Relaxed surfaces of PbCl2 (Fm-3m)

Miller indices refer to the conventional cell with roughly a = 7.0 Å. A slab's termination, or an adsorbate's site, needn't be the most stable one. Unless it was free, the lattice is the bulk crystal's, which may come from another functional.

A (110) slab (12 Cl and 6 Pb atoms), relaxed in r2SCAN+rVV10:
18
Lattice="4.922 0 0 0 6.9607 0 0 0 26.7249" pbc="T T F"
Cl 2.461 1.714 7.131
Cl 2.461 5.247 7.131
Pb 0 0 7.466
Pb 2.461 3.48 9.344
Cl 0 1.731 9.636
Cl 0 5.23 9.636
Cl 2.461 1.739 12.111
Cl 2.461 5.221 12.111
Pb 0 0 12.322
Pb 2.461 3.48 14.403
Cl 0 1.741 14.614
Cl 0 5.22 14.614
Cl 2.461 1.749 17.089
Cl 2.461 5.211 17.089
Pb 0 0 17.38
Pb 2.461 3.48 19.259
Cl 0 1.766 19.594
Cl 0 5.194 19.594

A (110) slab (24 Cl and 12 Pb atoms), relaxed in r2SCAN+rVV10:
36
Lattice="4.922 0 0 0 13.9214 0 0 0 29.1859" pbc="T T F"
Cl 2.461 1.766 7.29
Cl 2.461 12.155 7.29
Pb 0 0 7.525
Cl 0 5.135 9.56
Cl 0 8.787 9.56
Cl 0 1.685 9.748
Pb 2.461 3.431 9.725
Pb 2.461 10.49 9.725
Cl 0 12.237 9.748
Pb 0 6.961 11.843
Cl 2.461 1.766 12.13
Cl 2.461 5.24 12.099
Cl 2.461 8.682 12.099
Cl 2.461 12.156 12.13
Pb 0 0 12.269
Cl 0 1.766 14.593
Pb 2.461 3.661 14.593
Cl 0 5.249 14.593
Cl 0 8.672 14.593
Pb 2.461 10.261 14.593
Cl 0 12.156 14.593
Pb 0 0 16.917
Cl 2.461 1.766 17.056
Cl 2.461 5.24 17.087
Cl 2.461 8.682 17.087
Cl 2.461 12.156 17.056
Pb 0 6.961 17.343
Cl 0 1.685 19.438
Cl 0 12.237 19.438
Pb 2.461 3.431 19.461
Pb 2.461 10.49 19.461
Cl 0 5.135 19.626
Cl 0 8.787 19.626
Pb 0 0 21.661
Cl 2.461 1.766 21.896
Cl 2.461 12.155 21.896

A (111) slab (8 Cl and 4 Pb atoms), relaxed in r2SCAN+rVV10:
12
Lattice="4.922 0 0 -2.461 4.2625 0 0 0 28.4857" pbc="T T F"
Cl 2.461 1.421 7.21
Pb 0 0 8.254
Cl 0 2.842 9.267
Cl 0 0 11.191
Pb 0 2.842 12.219
Cl 2.461 1.421 13.218
Cl 0 2.842 15.267
Pb 2.461 1.421 16.267
Cl 0 0 17.295
Cl 2.461 1.421 19.218
Pb 0 0 20.232
Cl 0 2.842 21.275

A (211) slab (40 Cl and 20 Pb atoms), relaxed in r2SCAN+rVV10:
60
Lattice="9.8439 0 0 0 12.0563 0 0 0 28.6285" pbc="T T F"
Cl 7.383 6.556 7.091
Cl 7.383 0.666 7.174
Pb 7.383 3.77 7.574
Cl 4.923 9.097 8.491
Cl 9.843 9.097 8.491
Cl 0.006 2.929 8.602
Cl 4.916 2.929 8.602
Pb 5.147 11.966 8.855
Pb 9.618 11.966 8.855
Pb 7.383 7.881 9.477
Cl 2.461 5.157 10.02
Cl 2.461 11.176 9.981
Cl 7.383 4.896 10.072
Pb 2.461 8.112 10.158
Cl 7.383 10.965 10.182
Pb 0.15 4.098 11.368
Pb 4.772 4.098 11.368
Cl 4.988 7.066 11.408
Cl 9.778 7.066 11.408
Cl 4.971 0.945 11.507
Cl 9.795 0.945 11.507
Cl 2.461 2.953 12.84
Cl 2.461 9.027 12.807
Cl 7.383 3.013 12.855
Pb 2.461 12.026 12.864
Cl 7.383 9.104 12.992
Pb 7.383 0.029 13.122
Cl 0.074 5.026 14.244
Cl 4.848 5.026 14.244
Pb 5.067 8.038 14.314
Pb 9.699 8.038 14.314
Cl 0.074 11.049 14.385
Cl 4.848 11.049 14.385
Pb 7.383 3.99 15.506
Cl 7.383 6.971 15.636
Cl 7.383 1.006 15.773
Cl 2.461 1.066 15.788
Pb 2.461 4.049 15.764
Cl 2.461 7.048 15.821
Cl 4.971 3.074 17.121
Cl 9.795 3.074 17.121
Cl 4.988 9.009 17.221
Cl 9.778 9.009 17.221
Pb 0.15 11.977 17.26
Pb 4.772 11.977 17.26
Cl 7.383 5.11 18.446
Pb 2.461 7.963 18.47
Cl 2.461 4.899 18.648
Cl 2.461 10.918 18.609
Cl 7.383 11.179 18.556
Pb 7.383 8.195 19.151
Pb 5.147 4.109 19.774
Pb 9.618 4.109 19.774
Cl 0.006 1.09 20.027
Cl 4.916 1.09 20.027
Cl 4.923 6.978 20.138
Cl 9.843 6.978 20.138
Pb 7.383 0.248 21.055
Cl 7.383 3.353 21.454
Cl 7.383 9.52 21.537

A (331) slab (20 Cl and 10 Pb atoms), relaxed in r2SCAN+rVV10 with the first 12 atoms held:
30
Lattice="4.922 0 0 2.461 10.7272 0 0 0 29.5905" pbc="T T F"
Cl 2.461 2.823 12.001
Pb 4.922 1.129 12.4
Cl 4.922 10.163 12.799
Cl 4.922 6.775 13.598
Pb 2.461 5.081 13.997
Cl 4.922 3.388 14.396
Cl 0 0 15.194
Pb 4.922 9.033 15.594
Cl 2.461 7.34 15.993
Cl 2.461 3.952 16.791
Pb 4.922 2.258 17.191
Cl 2.461 0.565 17.59
Cl 2.461 1.885 7.227
Pb 4.922 0.152 7.842
Cl 4.922 9.175 7.964
Cl 4.922 5.577 8.711
Pb 2.461 3.972 9.26
Cl 4.922 2.26 9.666
Cl 2.461 9.641 10.35
Pb 4.922 7.827 10.58
Cl 2.461 6.262 11.168
Cl 4.922 7.853 18.422
Pb 2.461 6.287 19.011
Cl 4.922 4.474 19.24
Cl 4.922 1.128 19.924
Pb 4.922 10.143 20.33
Cl 2.461 8.538 20.879
Cl 2.461 4.94 21.627
Pb 4.922 3.235 21.748
Cl 2.461 1.502 22.364

A (311) slab (28 Cl and 14 Pb atoms), relaxed in r2SCAN+rVV10:
42
Lattice="8.5251 0 0 2.8417 9.4248 0 0 0 29.1111" pbc="T T F"
Pb 8.024 0.139 7.544
Cl 5.426 0.884 7.64
Cl 6.435 5.758 7.748
Cl 8.394 2.532 8.739
Cl 9.868 7.317 8.723
Pb 5.681 3.611 9.417
Pb 7.104 7.962 9.358
Cl 4.251 8.977 9.563
Cl 2.864 4.293 9.805
Cl 4.229 1.231 10.925
Cl 5.674 6.045 11.062
Pb 1.506 2.204 11.307
Pb 2.785 6.771 11.368
Cl 7.09 3.05 11.924
Cl 8.542 7.657 11.915
Cl 0.03 -0.001 12.86
Cl 1.418 4.701 12.986
Pb 5.672 0.871 13.448
Pb 7.121 5.548 13.643
Cl 2.84 1.75 14.011
Cl 4.228 6.401 14.081
Cl 7.139 8.164 15.03
Cl 5.685 3.391 15.101
Pb 4.246 9.018 15.468
Pb 2.853 4.27 15.664
Cl 7.107 0.44 16.125
Cl 8.495 5.141 16.251
Cl 1.435 2.091 17.187
Cl 2.825 6.909 17.196
Pb 8.581 7.794 17.744
Pb 7.019 2.936 17.804
Cl 5.692 8.52 18.049
Cl 4.296 3.909 18.186
Cl 5.661 0.848 19.306
Cl 7.115 5.589 19.548
Pb 2.844 1.53 19.694
Pb 4.263 6.604 19.753
Cl 8.656 2.608 20.372
Cl 10.024 7.249 20.389
Cl 4.932 8.808 21.363
Cl 3.099 4.257 21.471
Pb 9.027 5.002 21.567

A (211) slab (20 Cl and 10 Pb atoms), relaxed in r2SCAN+rVV10:
30
Lattice="4.922 0 0 0 12.0563 0 0 0 27.2076" pbc="T T F"
Cl 2.461 6.745 7.185
Cl 2.461 0.95 7.345
Pb 2.461 4.002 7.458
Cl 0 9.177 8.438
Cl 0 3.196 8.485
Pb 0 12.027 8.755
Pb 2.461 8.054 9.655
Cl 2.461 4.854 10.067
Cl 2.461 10.997 10.173
Cl 0 7.031 11.324
Cl 0 1.089 11.388
Pb 0 4.09 11.563
Cl 2.461 2.993 12.942
Cl 2.461 9.003 12.955
Pb 2.461 11.978 12.978
Pb 0 8.116 14.23
Cl 0 5.044 14.265
Cl 0 11.091 14.253
Pb 2.461 3.947 15.644
Cl 2.461 6.948 15.82
Cl 2.461 1.007 15.883
Cl 0 9.097 17.034
Cl 0 3.184 17.141
Pb 0 12.039 17.552
Pb 2.461 8.067 18.452
Cl 2.461 4.841 18.723
Cl 2.461 10.917 18.77
Pb 0 4.035 19.75
Cl 0 7.087 19.863
Cl 0 1.293 20.023

A (311) slab (14 Cl and 7 Pb atoms), relaxed in r2SCAN+rVV10:
21
Lattice="4.922 0 0 -2.461 8.1621 0 0 0 28.0618" pbc="T T F"
Cl 2.461 2.131 7.29
Pb 0 7.603 7.957
Cl 0 4.65 8.38
Cl 2.461 6.924 9.098
Pb 2.461 3.673 9.603
Cl 2.461 0.648 10.4
Cl 0 2.89 11.415
Pb 0 0.019 12.014
Cl 2.461 5.227 12.421
Cl 0 7.445 13.517
Pb 0 4.452 14.031
Cl 0 1.459 14.545
Cl 2.461 3.677 15.64
Pb 2.461 0.723 16.048
Cl 0 6.014 16.647
Cl 0 0.094 17.661
Pb 2.461 5.231 18.459
Cl 2.461 1.98 18.964
Cl 0 4.254 19.682
Pb 0 1.302 20.105
Cl 2.461 6.773 20.772

A (111) slab (12 Cl and 6 Pb atoms), relaxed in r2SCAN+rVV10 with the first 6 atoms held:
18
Lattice="4.922 0 0 -2.461 4.2625 0 0 0 36.5232" pbc="T T F"
Cl 0 2.842 15.248
Pb 2.461 1.421 16.252
Cl 0 0 17.257
Cl 2.461 1.421 19.266
Pb 0 0 20.271
Cl 0 2.842 21.276
Cl 2.461 1.421 7.21
Pb 0 0 8.254
Cl 0 2.842 9.267
Cl 0 0 11.191
Pb 0 2.842 12.219
Cl 2.461 1.421 13.218
Cl 0 0 23.305
Pb 0 2.842 24.304
Cl 2.461 1.421 25.332
Cl 0 2.842 27.256
Pb 2.461 1.421 28.269
Cl 0 0 29.313
